Relaxed structures from a DFT study of an O vacancy near the interface of amorphous Al2O3 on amorphous InGaZnO4

They can include metastable forms and reference structures, such as a clean host or a free molecule. Learned potentials proposed many of the starting structures, and made any amorphous part.

A periodic cell (Al52Ga20In20O157Zn20, charge +2), relaxed in r2SCAN:
269
Lattice="11 0 0 0 11 0 0 0 25.6374" pbc="T T T"
O 0.254 9.934 0.207
Ga 8.31 3.779 0.301
O 7.577 9.525 0.25
In 2.536 3.987 0.48
O 5.623 7.266 0.551
Zn 6.897 0.279 0.721
Zn 3.491 0.589 0.681
In 3.552 7.591 1.047
O 1.42 7.744 1.044
Ga 5.647 5.357 1.087
O 8.916 5.372 1.069
In 9.415 9.114 1.09
O 5.775 3.302 1.232
O 3.796 5.461 1.224
In 10.94 6.164 1.176
O 3.039 2.253 1.632
O 9.082 2.691 1.602
O 3.33 9.848 1.574
O 0.38 0.97 1.732
Zn 10.988 2.903 1.65
Zn 1.452 9.695 1.827
O 0.921 4.495 2.162
O 5.796 0.322 2.364
O 9.652 7.549 2.534
O 8.78 10.624 2.47
Ga 5.79 2.151 2.605
O 6.358 5.626 2.842
Zn 8.424 5.836 2.954
Ga 10.356 0.316 3.106
O 4.295 7.735 3.058
Ga 2.825 2.057 3.439
Zn 8.859 2.897 3.511
O 0.392 9.735 3.48
In 4.254 9.907 3.488
O 1.058 6.738 3.649
O 7.166 2.11 3.824
O 4.575 2.703 3.907
Zn 4.989 4.722 3.995
Ga 1.328 4.896 3.969
Ga 10.738 7.987 3.98
O 2.867 0.376 4.122
O 9.344 4.584 4.239
Zn 2.877 7.138 4.249
In 7.37 10.946 4.15
O 1.596 3.031 4.343
In 6.017 7.362 4.305
O 10.097 1.486 4.491
O 6.007 9.423 4.466
O 3.197 5.207 4.557
O 7.917 6.914 4.988
Zn 1.588 10.202 5.044
O 2.947 8.847 5.119
Ga 5.702 2.445 5.523
O 6.172 4.251 5.52
O 8.768 10.073 5.473
Zn 0.129 2.973 5.679
O 10.653 8.134 5.774
O 6.582 0.918 5.949
O 0.849 4.942 5.893
In 8.28 5.007 5.958
O 5.04 6.838 6.12
In 2.787 4.091 6.406
In 9.766 0.558 6.487
O 4.128 2.36 6.596
In 8.656 8.249 6.585
O 0.82 10.76 6.742
Zn 0.278 6.553 6.76
In 3.857 8.307 6.935
O 9.727 2.639 7.033
Zn 2.725 0.954 7.117
O 1.492 2.554 7.185
O 4.131 10.413 7.311
Zn 5.653 5.41 7.363
O 9.388 6.319 7.387
O 1.73 7.697 7.627
In 6.342 10.829 7.669
O 7.424 4.431 7.779
O 7.035 8.824 7.8
Ga 0.807 9.311 7.921
O 8.431 0.415 8.139
O 4.008 4.535 8.052
In 8.08 2.553 8.498
O 6.07 1.878 8.638
Ga 4.407 2.724 8.553
O 10.119 9.057 8.67
In 0.241 3.057 8.817
Zn 8.51 5.528 9.02
O 4.189 8.324 9.041
O 3.318 1.187 9.125
Ga 3.864 10.225 9.218
O 5.96 6.115 9.259
O 1.952 9.781 9.363
O 10.927 1.14 9.596
O 9.416 3.812 9.643
Zn 2.268 7.608 9.591
In 6.306 8.151 9.654
O 5.677 10.388 9.83
O 1.719 3.907 9.995
In 9.353 10.895 9.982
Zn 1.638 0.534 10.126
O 8.333 7.06 10.249
Ga 10 7.899 10.181
Ga 4.712 5.279 10.303
O 4.567 3.413 10.382
O 0.513 6.931 10.417
Zn 6.099 1.278 10.543
O 8.055 1.476 10.586
O 3.224 6.393 10.761
Ga 2.905 3.005 11.173
O 9.771 9.368 11.35
In 1.262 5.33 11.596
O 2.198 1.411 11.71
In 9.186 2.827 11.675
O 3.411 9.32 11.808
O 5.927 8.453 11.95
O 5.465 5.898 12.005
Zn 7.556 6.24 11.963
Ga 4.255 7.478 11.971
O 5.229 1.198 12.234
O 10.99 3.629 12.173
Zn 5.047 10.297 12.316
O 8.178 4.508 12.441
O 2.856 4.215 12.54
O 10.125 1.099 12.807
Ga 0.948 1.311 13.03
Ga 9.822 8.909 13.147
O 8.34 7.704 13.243
Ga 2.305 9.081 13.283
Zn 4.391 4.869 13.408
O 0.579 8.227 13.436
O 3.279 7.335 13.51
Ga 5.942 2.008 13.674
O 0.624 5.532 13.697
O 7.794 2.156 13.83
Ga 6.721 8.402 13.753
O 1.537 10.747 13.829
Al 0.01 3.93 13.91
O 5.883 3.805 14.023
O 6.282 10.161 14.032
Al 7.766 4.019 14.084
O 0.988 2.544 14.394
Al 0.694 6.935 14.665
O 9.564 9.882 14.673
In 9.309 0.995 14.79
O 9.506 3.794 14.878
O 7.484 5.541 15.061
O 3.129 9.232 15.113
O 5.748 7.602 15.22
Al 3.672 7.497 15.315
O 5.332 1.423 15.376
O 4.161 5.677 15.355
Al 1.944 10.46 15.524
Al 6.186 10.894 15.619
O 10.285 7.178 15.676
O 2.015 6.732 15.773
O 3.103 3.36 15.894
Al 5.855 5.708 15.851
Al 8.706 6.434 16.017
Al 1.445 2.469 16.13
Al 2.544 5.029 16.134
O 7.815 0.243 16.221
Al 9.891 8.91 16.171
O 2.333 0.944 16.312
O 8.215 8.172 16.295
O 0.578 9.64 16.345
Al 4.665 2.753 16.405
O 10.563 1.789 16.541
O 0.748 4.18 16.476
Al 9.86 3.521 16.694
O 5.775 4.104 16.783
O 5.548 9.746 16.792
Al 6.577 8.235 16.908
O 8.073 2.744 17.227
O 8.923 5.085 17.201
O 3.95 7.684 17.308
O 6.604 6.437 17.405
Al 7.301 4.26 17.629
Al 7.863 1.099 17.746
Al 4.212 9.319 17.831
O 2.643 5.183 17.912
O 2.758 10.21 17.897
O 4.419 1.929 17.96
Al 1.109 9.504 18.016
Al 2.831 1.065 18.136
O 1.573 2.389 18.169
O 10.115 8.921 18.27
Al 2.787 6.85 18.366
O 10.292 3.423 18.548
Al 1.153 4.262 18.471
Al 10.865 1.731 18.647
O 1.391 7.896 18.604
O 6.527 0.455 18.714
O 6.93 8.588 18.694
O 9.214 0.765 18.806
O 0.116 5.673 18.837
O 0.535 10.919 18.974
Al 7.249 6.815 19.11
Al 9.451 4.972 19.213
Al 10.674 7.333 19.166
O 7.458 4.694 19.333
O 8.959 6.759 19.285
Al 9.839 10.26 19.37
Al 5.167 1.457 19.545
O 4.64 9.308 19.612
Al 6.379 9.952 19.792
O 3.469 0.757 19.921
O 3.517 6.751 19.988
O 1.838 4.255 20.306
O 6.028 6.424 20.348
O 0.428 1.822 20.473
O 5.984 2.815 20.456
Al 4.918 7.748 20.676
Al 0.783 0.11 20.831
Al 6.167 4.637 20.763
O 10.951 7.442 20.928
O 1.917 9.685 20.902
O 5.794 0.34 20.967
O 9.738 4.678 20.953
Al 2.931 5.465 21.041
Al 3.654 10.266 21.022
O 10.131 10.305 21.095
O 6.656 8.906 21.248
Al 1.247 3.02 21.421
O 4.349 4.538 21.637
Al 1.374 8.154 21.745
Al 6.678 1.734 21.766
Al 0.009 5.749 21.78
O 3.918 8.571 21.889
O 1.807 6.39 22.08
O 8.266 2.417 22.238
O 7.13 4.855 22.317
Al 8.831 4.231 22.425
O 2.596 2.405 22.46
O 0.851 0.346 22.592
O 0.469 4.032 22.623
Al 7.272 9.504 22.749
O 3.808 10.982 22.764
Al 4.078 3.283 22.869
Al 10.399 10.216 22.955
O 7.159 0.274 23.12
O 5.5 2.188 23.087
O 9.763 5.946 23.078
O 8.939 9.084 23.167
Al 2.351 0.826 23.296
O 0.583 8.786 23.262
O 5.031 6.628 23.4
Al 4.23 8.137 23.545
Al 5.349 0.281 23.63
Al 6.495 5.798 23.692
Al 9.281 7.432 23.826
Al 8.56 1.666 23.857
O 5.726 9.285 23.928
O 9.897 0.544 24.228
O 9.281 3.578 24.196
O 7.555 7.166 24.201
Al 0.069 3.958 24.319
O 4.036 3.491 24.624
O 2.898 8.287 24.662
O 2.091 0.562 24.965
Al 1.046 8.441 24.996
Al 5.667 2.754 25.12
O 6.576 4.644 25.076
O 7.434 2.061 25.202
O 0.966 5.182 25.191
Al 6.597 8.273 25.217
O 5.166 0.886 25.286
O 0.549 2.6 25.328
O 10.247 7.662 25.282
Al 0.383 0.776 25.509

A periodic cell (Al52Ga20In20O157Zn20), relaxed in r2SCAN:
269
Lattice="11 0 0 0 11 0 0 0 25.6374" pbc="T T T"
O 7.593 9.537 0.207
O 0.262 9.939 0.169
Ga 8.299 3.791 0.298
In 2.525 3.987 0.481
O 5.591 7.261 0.489
Zn 3.514 0.588 0.697
Zn 7.018 0.304 0.815
O 8.904 5.391 1.03
O 1.408 7.751 1.031
Ga 5.637 5.353 1.072
In 3.537 7.598 1.061
In 9.424 9.118 1.08
O 5.773 3.308 1.211
O 3.788 5.467 1.197
In 10.934 6.168 1.18
O 3.041 2.256 1.629
O 9.077 2.704 1.587
O 3.313 9.846 1.567
O 0.361 0.966 1.714
Zn 10.983 2.903 1.668
Zn 1.433 9.704 1.829
O 0.93 4.502 2.131
O 5.769 0.338 2.349
O 8.72 10.685 2.385
O 9.634 7.557 2.515
Ga 5.749 2.167 2.599
O 6.347 5.634 2.811
Zn 8.404 5.856 2.938
Ga 10.309 0.326 3.084
O 4.278 7.737 3.057
Ga 2.799 2.07 3.442
Zn 8.841 2.914 3.511
O 0.342 9.744 3.457
In 4.222 9.914 3.5
O 1.036 6.745 3.62
O 7.138 2.139 3.802
O 4.545 2.727 3.903
Zn 4.973 4.752 3.992
Ga 1.301 4.902 3.963
Ga 10.71 7.986 3.98
O 2.831 0.386 4.118
O 9.359 4.61 4.199
In 7.338 10.972 4.152
O 1.525 3.032 4.292
Zn 2.856 7.144 4.26
In 6.01 7.375 4.314
O 10.055 1.501 4.46
O 5.984 9.438 4.461
O 3.171 5.212 4.553
O 7.922 6.923 4.967
Zn 1.545 10.206 5.04
O 2.921 8.861 5.116
O 8.761 10.079 5.424
Ga 5.685 2.481 5.519
O 6.164 4.281 5.504
Zn 0.124 2.99 5.679
O 10.658 8.155 5.776
O 6.55 0.942 5.937
O 0.838 4.964 5.888
In 8.3 5.014 5.943
O 5.016 6.846 6.12
In 9.754 0.567 6.46
In 2.78 4.163 6.451
O 4.112 2.412 6.6
In 8.639 8.265 6.57
Zn 0.267 6.57 6.779
O 0.817 10.785 6.754
In 3.84 8.323 6.942
O 9.72 2.661 7.02
Zn 2.708 0.976 7.096
O 1.492 2.593 7.18
Zn 5.669 5.431 7.35
O 4.123 10.436 7.325
O 9.377 6.34 7.387
O 1.725 7.705 7.646
In 6.319 10.855 7.667
O 7.415 4.439 7.764
O 7.018 8.858 7.798
Ga 0.797 9.322 7.923
O 8.415 0.434 8.119
O 4.026 4.566 8.112
In 8.071 2.566 8.482
O 6.053 1.879 8.633
Ga 4.392 2.726 8.554
O 10.113 9.069 8.693
In 0.229 3.085 8.803
Zn 8.49 5.549 9.008
O 3.28 1.218 9.122
O 4.181 8.342 9.056
Ga 3.838 10.246 9.229
O 5.981 6.131 9.257
O 1.934 9.805 9.377
O 9.403 3.84 9.639
Zn 2.267 7.63 9.611
O 10.863 1.216 9.701
In 6.314 8.17 9.652
O 5.614 10.421 9.92
O 1.727 3.9 10.004
In 9.316 10.881 9.965
Zn 1.59 0.567 10.105
Ga 4.699 5.271 10.241
Ga 10.006 7.902 10.199
O 8.341 7.057 10.276
O 4.582 3.397 10.401
O 0.529 6.946 10.458
Zn 6.077 1.343 10.556
O 8.032 1.488 10.593
O 3.228 6.38 10.76
Ga 2.91 2.988 11.173
O 9.789 9.369 11.379
In 9.221 2.83 11.621
In 1.281 5.325 11.596
O 2.202 1.393 11.716
O 3.409 9.286 11.812
Zn 7.556 6.206 11.947
O 5.47 5.875 11.988
Ga 4.263 7.453 11.971
O 5.929 8.435 11.981
O 0.005 3.632 12.178
Zn 5.081 10.287 12.199
O 5.215 1.198 12.262
O 8.188 4.477 12.46
O 2.855 4.188 12.558
O 10.129 1.117 12.841
Ga 0.957 1.299 13.033
Ga 9.828 8.882 13.155
O 8.351 7.671 13.281
Ga 2.32 9.067 13.286
Zn 4.416 4.842 13.37
O 3.293 7.316 13.523
O 0.595 8.217 13.469
Ga 5.941 1.985 13.697
O 0.647 5.512 13.727
Ga 6.728 8.397 13.75
O 1.548 10.736 13.84
O 7.782 2.136 13.902
Al 0.019 3.914 13.91
O 6.32 10.155 14.044
O 5.883 3.789 14.053
Al 7.777 3.988 14.095
O 0.998 2.531 14.409
Al 0.716 6.92 14.681
O 9.578 9.861 14.688
In 9.314 0.972 14.795
O 9.524 3.786 14.895
O 7.496 5.508 15.083
O 3.14 9.215 15.133
O 5.762 7.582 15.236
Al 3.687 7.48 15.318
O 5.34 1.4 15.406
O 4.168 5.66 15.366
Al 1.954 10.444 15.528
Al 6.208 10.876 15.626
O 10.306 7.161 15.696
Al 5.862 5.686 15.849
O 2.03 6.722 15.799
O 3.113 3.343 15.911
Al 8.724 6.417 16.011
Al 1.457 2.458 16.138
Al 2.563 5.017 16.14
O 7.835 0.222 16.244
Al 9.905 8.892 16.176
O 2.336 0.927 16.326
O 8.233 8.148 16.316
Al 4.678 2.739 16.414
O 0.59 9.627 16.359
O 0.764 4.169 16.498
O 10.578 1.78 16.569
Al 9.875 3.513 16.701
O 5.779 4.091 16.801
O 5.564 9.729 16.801
Al 6.586 8.212 16.908
O 8.082 2.74 17.238
O 8.941 5.08 17.212
O 3.97 7.668 17.322
O 6.614 6.413 17.416
Al 7.313 4.262 17.628
Al 7.873 1.094 17.754
Al 4.226 9.304 17.837
O 2.661 5.17 17.923
O 2.774 10.197 17.91
O 4.425 1.918 17.969
Al 1.125 9.494 18.027
Al 2.84 1.053 18.143
O 1.589 2.382 18.181
O 10.13 8.911 18.285
Al 2.805 6.838 18.375
Al 1.165 4.254 18.472
Al 10.875 1.724 18.638
O 10.303 3.416 18.556
O 1.406 7.885 18.61
O 6.536 0.44 18.715
O 6.942 8.574 18.7
O 9.221 0.76 18.816
O 0.126 5.667 18.836
O 0.545 10.918 18.969
Al 7.258 6.803 19.113
Al 9.463 4.964 19.213
Al 10.687 7.324 19.172
O 7.473 4.681 19.336
O 8.969 6.751 19.299
Al 9.852 10.257 19.372
Al 5.177 1.443 19.547
O 4.647 9.292 19.62
Al 6.38 9.934 19.793
O 3.474 0.751 19.925
O 3.528 6.743 20.002
O 1.844 4.249 20.307
O 6.033 6.406 20.34
O 0.433 1.818 20.472
O 5.999 2.796 20.451
Al 4.936 7.733 20.718
Al 0.794 0.109 20.831
Al 6.174 4.619 20.757
O 10.974 7.435 20.929
O 1.922 9.685 20.887
O 5.796 0.321 20.957
O 9.754 4.668 20.951
Al 2.941 5.453 21.047
Al 3.661 10.261 21.025
O 10.143 10.304 21.093
O 6.636 8.88 21.259
Al 1.25 3.016 21.421
O 4.357 4.513 21.622
Al 1.402 8.15 21.745
Al 6.682 1.708 21.771
Al 0.02 5.745 21.786
O 3.892 8.573 21.891
O 1.819 6.379 22.084
O 8.268 2.408 22.226
O 7.137 4.851 22.303
O 2.602 2.398 22.448
Al 8.834 4.227 22.418
O 0.868 0.342 22.589
O 0.48 4.032 22.622
Al 7.268 9.488 22.756
O 3.818 10.982 22.762
Al 4.085 3.269 22.865
Al 10.409 10.213 22.956
O 7.153 0.261 23.102
O 5.504 2.179 23.076
O 9.753 5.947 23.061
O 8.946 9.08 23.143
O 0.597 8.786 23.246
Al 2.364 0.825 23.3
O 5.041 6.637 23.289
Al 4.229 8.131 23.546
Al 5.356 0.266 23.653
Al 6.489 5.804 23.67
Al 9.275 7.431 23.819
Al 8.579 1.687 23.856
O 5.715 9.282 23.923
O 9.902 0.55 24.207
O 9.285 3.575 24.173
O 7.54 7.184 24.171
Al 0.07 3.96 24.319
O 4.034 3.49 24.611
O 2.894 8.27 24.648
O 2.107 0.577 24.967
O 6.564 4.651 25.044
Al 1.045 8.436 24.986
Al 5.663 2.738 25.116
O 7.441 2.066 25.189
O 0.96 5.195 25.171
Al 6.598 8.287 25.219
O 5.171 0.893 25.287
O 0.546 2.602 25.319
O 10.252 7.664 25.257
Al 0.395 0.78 25.506

A periodic cell (Al52Ga20In20O157Zn20, charge +1, net moment 1 μB), relaxed in r2SCAN:
269
Lattice="11 0 0 0 11 0 0 0 25.6374" pbc="T T T"
O 0.196 9.89 0.156
Ga 8.435 3.606 0.349
O 7.528 9.481 0.271
O 5.449 7.195 0.372
In 2.492 3.967 0.5
Zn 3.445 0.593 0.62
Zn 6.769 0.227 0.673
Ga 5.586 5.33 1.018
O 8.824 5.276 1.026
O 1.337 7.723 1.032
In 3.448 7.555 1.081
In 9.391 9.081 1.096
O 5.803 3.33 1.197
In 10.874 6.113 1.156
O 3.739 5.426 1.272
O 3.29 9.848 1.538
O 3.005 2.223 1.632
O 0.416 0.851 1.716
O 9.197 2.566 1.654
Zn 0.105 2.796 1.723
Zn 1.407 9.742 1.792
O 0.891 4.484 2.156
O 5.744 0.335 2.336
O 9.621 7.477 2.507
O 8.76 10.575 2.474
Ga 5.782 2.164 2.572
O 6.318 5.667 2.77
Zn 8.357 5.793 2.923
O 4.274 7.743 3.037
Ga 10.331 0.277 3.102
Ga 2.826 2.045 3.451
Zn 8.885 2.87 3.546
O 0.367 9.693 3.467
In 4.216 9.914 3.462
O 1.068 6.728 3.635
O 7.164 2.108 3.779
O 4.571 2.715 3.879
Zn 4.981 4.741 3.954
Ga 1.322 4.891 3.963
Ga 10.719 7.942 3.953
O 2.845 0.372 4.147
In 7.35 10.951 4.144
O 9.327 4.595 4.203
O 1.554 3.019 4.299
Zn 2.877 7.132 4.271
In 6 7.375 4.302
O 5.977 9.436 4.436
O 10.104 1.463 4.479
O 3.191 5.198 4.554
O 7.896 6.923 4.984
Zn 1.55 10.17 5.038
O 2.942 8.848 5.115
Ga 5.694 2.474 5.506
O 6.172 4.275 5.48
O 8.743 10.084 5.476
Zn 0.151 2.97 5.693
O 10.64 8.128 5.746
O 6.57 0.945 5.933
O 0.849 4.951 5.888
In 8.287 5.019 5.942
O 5.02 6.848 6.118
In 2.794 4.144 6.436
In 9.763 0.561 6.482
O 4.126 2.4 6.588
In 8.645 8.257 6.571
O 0.821 10.772 6.745
Zn 0.277 6.569 6.76
In 3.855 8.333 6.936
O 9.734 2.652 7.025
Zn 2.724 0.974 7.091
O 1.505 2.585 7.192
O 4.133 10.442 7.311
Zn 5.666 5.432 7.355
O 9.386 6.333 7.381
O 1.728 7.718 7.632
In 6.338 10.867 7.668
O 7.421 4.444 7.762
O 7.025 8.86 7.796
Ga 0.81 9.334 7.938
O 8.425 0.441 8.141
O 4.027 4.559 8.085
In 8.088 2.575 8.495
O 6.072 1.9 8.635
Ga 4.405 2.736 8.554
O 10.121 9.075 8.684
In 0.246 3.078 8.825
Zn 8.511 5.546 9.006
O 4.192 8.354 9.044
O 3.303 1.22 9.121
Ga 3.856 10.26 9.214
O 5.981 6.132 9.259
O 1.954 9.809 9.378
O 10.908 1.179 9.645
Zn 2.278 7.627 9.592
In 6.312 8.174 9.639
O 9.414 3.834 9.652
O 5.638 10.445 9.877
O 1.748 3.895 10.011
In 9.342 10.9 9.978
Zn 1.626 0.568 10.133
Ga 10.018 7.91 10.193
Ga 4.727 5.281 10.287
O 8.351 7.067 10.258
O 4.596 3.41 10.397
O 0.534 6.941 10.423
Zn 6.095 1.348 10.559
O 8.054 1.494 10.61
O 3.244 6.398 10.75
Ga 2.934 2.998 11.2
O 9.806 9.384 11.366
In 1.291 5.328 11.583
O 2.223 1.401 11.737
In 9.208 2.829 11.685
O 3.416 9.316 11.817
Zn 7.585 6.218 11.935
O 5.925 8.493 11.9
O 5.492 5.915 12.004
Ga 4.261 7.48 11.963
O 0.012 3.621 12.172
Zn 5.029 10.351 12.237
O 5.253 1.247 12.282
O 8.194 4.51 12.488
O 2.9 4.229 12.551
O 10.155 1.099 12.862
Ga 0.986 1.292 13.077
O 8.374 7.724 13.235
Ga 9.868 8.927 13.156
Ga 2.344 9.098 13.307
Zn 4.434 4.891 13.429
O 0.621 8.241 13.437
O 3.304 7.313 13.511
Ga 6.748 8.457 13.613
Ga 5.97 2.036 13.734
O 0.634 5.54 13.657
O 7.82 2.174 13.9
Al 0.046 3.933 13.907
O 1.598 10.749 13.895
O 5.916 3.836 14.112
Al 7.802 4.04 14.139
O 6.281 10.173 14.056
O 1.041 2.566 14.402
Al 0.738 6.927 14.632
O 9.63 9.864 14.71
In 9.336 0.979 14.831
O 9.547 3.849 14.895
O 5.814 7.599 15.097
O 3.231 9.232 15.098
O 7.509 5.563 15.166
Al 3.674 7.484 15.319
O 5.36 1.449 15.447
O 4.219 5.697 15.408
Al 2.042 10.433 15.595
Al 6.2 10.913 15.643
O 2.043 6.718 15.744
O 10.345 7.155 15.668
O 3.146 3.39 15.888
Al 5.888 5.708 15.948
Al 1.496 2.484 16.144
Al 8.799 6.414 16.066
O 7.832 0.195 16.225
Al 2.564 5.043 16.164
Al 10.025 8.896 16.189
O 2.341 0.948 16.347
O 8.341 8.178 16.413
O 0.691 9.57 16.373
O 10.599 1.792 16.518
Al 4.671 2.779 16.483
O 0.782 4.203 16.462
Al 6.622 8.237 16.554
Al 9.928 3.524 16.692
O 5.817 4.16 16.924
O 5.702 9.699 16.874
O 8.111 2.647 17.188
O 8.924 5.058 17.229
O 3.999 7.66 17.296
O 6.581 6.763 17.537
Al 7.393 4.121 17.694
Al 7.89 1.019 17.77
O 2.877 10.143 17.831
O 2.697 5.185 17.938
Al 4.324 9.264 17.888
O 4.336 1.952 17.996
Al 1.168 9.495 18.095
Al 2.717 0.991 18.201
O 1.594 2.458 18.154
O 10.314 8.909 18.326
O 10.276 3.382 18.529
Al 1.21 4.241 18.493
Al 2.941 6.824 18.454
Al 10.861 1.668 18.59
O 1.529 7.851 18.643
O 6.493 0.527 18.75
O 9.279 0.555 18.73
O 0.85 0.106 18.826
O 0.151 5.629 18.815
Al 7.408 7.193 19.143
Al 9.487 4.947 19.226
Al 10.82 7.298 19.176
O 9.05 6.759 19.26
O 7.68 9.083 19.26
O 7.597 4.546 19.362
Al 9.302 9.905 19.399
Al 5.136 1.507 19.529
O 4.775 9.279 19.646
O 3.52 0.701 19.935
Al 6.383 10.088 20.018
O 3.658 6.67 20.084
O 1.845 4.225 20.323
O 6.223 6.527 20.296
O 5.897 2.937 20.405
O 0.314 1.823 20.45
Al 6.321 4.721 20.647
Al 0.64 0.077 20.675
O 1.808 9.67 20.749
O 0.036 7.401 20.935
Al 3.527 10.189 20.95
O 9.788 4.67 20.966
O 10.047 10.226 20.991
O 5.925 0.489 21.061
Al 2.937 5.415 21.096
Al 5.011 7.614 21.068
Al 1.181 2.984 21.395
O 6.392 8.938 21.494
Al 6.635 1.965 21.718
Al 1.496 8.132 21.737
O 4.32 4.545 21.764
Al 0.04 5.747 21.813
O 3.608 8.557 21.891
O 1.823 6.335 22.13
O 8.242 2.431 22.253
O 7.159 4.88 22.258
O 2.546 2.345 22.41
O 0.812 0.279 22.467
Al 8.867 4.254 22.454
O 0.465 3.999 22.641
O 3.804 10.956 22.696
Al 3.986 3.252 22.889
O 5.098 6.865 22.884
Al 7.224 9.471 22.915
Al 10.394 10.155 22.865
O 5.482 2.232 23.086
O 9.726 5.942 23.06
O 8.926 9.045 23.135
Al 2.298 0.756 23.205
O 0.601 8.759 23.23
O 7.169 0.223 23.304
Al 6.385 5.842 23.545
Al 4.152 8.236 23.542
Al 5.331 0.346 23.571
Al 8.486 1.559 23.826
Al 9.212 7.402 23.819
O 5.614 9.298 24.028
O 7.45 7.199 24.148
O 9.891 0.512 24.165
O 9.295 3.577 24.206
Al 0.074 3.89 24.33
O 3.905 3.398 24.638
O 2.847 8.198 24.671
O 2.049 0.49 24.882
O 6.251 4.696 24.887
Al 0.989 8.398 24.974
Al 5.635 2.83 25.076
O 5.139 0.923 25.247
O 7.431 2.118 25.196
O 0.927 5.148 25.189
O 0.537 2.541 25.348
O 10.178 7.618 25.266
Al 6.516 8.263 25.253
Al 0.35 0.72 25.459
